Relaxed surfaces of Nb7N6Pt2 (R3m)

Miller indices refer to the conventional cell with roughly a = 2.9 Å, c = 72.1 Å. A slab's termination, or an adsorbate's site, needn't be the most stable one. Unless it was free, the lattice is the bulk crystal's, which may come from another functional.

A (0001) slab with F added as an adsorbate (FN18Nb21Pt6), relaxed in r2SCAN with the first 39 atoms held:
46
Lattice="0 5.0823 0 -4.4014 2.5412 0 0 0 36.5229" pbc="T T F"
Pt 0 0 6.177
Pt -1.467 2.541 6.177
Pt -2.934 5.082 6.177
Nb -1.467 0.847 8.345
Nb -2.934 3.388 8.345
Nb 0 3.388 8.345
N -2.934 1.694 9.824
N 0 1.694 9.824
N -1.467 4.235 9.824
Nb -1.467 0.847 11.24
Nb -2.934 3.388 11.24
Nb 0 3.388 11.24
N -2.934 1.694 12.685
N 0 1.694 12.685
N -1.467 4.235 12.685
Nb -1.467 0.847 14.126
Nb -2.934 3.388 14.126
Nb 0 3.388 14.126
N -2.934 1.694 15.568
N 0 1.694 15.568
N -1.467 4.235 15.568
Nb -1.467 0.847 17.009
Nb -2.934 3.388 17.009
Nb 0 3.388 17.009
N -2.934 1.694 18.451
N 0 1.694 18.451
N -1.467 4.235 18.451
Nb -1.467 0.847 19.892
Nb -2.934 3.388 19.892
Nb 0 3.388 19.892
N -2.934 1.694 21.333
N 0 1.694 21.333
N -1.467 4.235 21.333
Nb -1.467 0.847 22.778
Nb -2.934 3.388 22.778
Nb 0 3.388 22.778
N -2.934 1.694 24.194
N 0 1.694 24.194
N -1.467 4.235 24.194
Nb -1.44 0.832 25.675
Nb -2.934 3.419 25.675
Nb -0.027 3.373 25.675
Pt -4.388 2.533 27.822
Pt -1.481 2.533 27.822
Pt -2.934 5.098 27.822
F -2.934 1.694 29.531
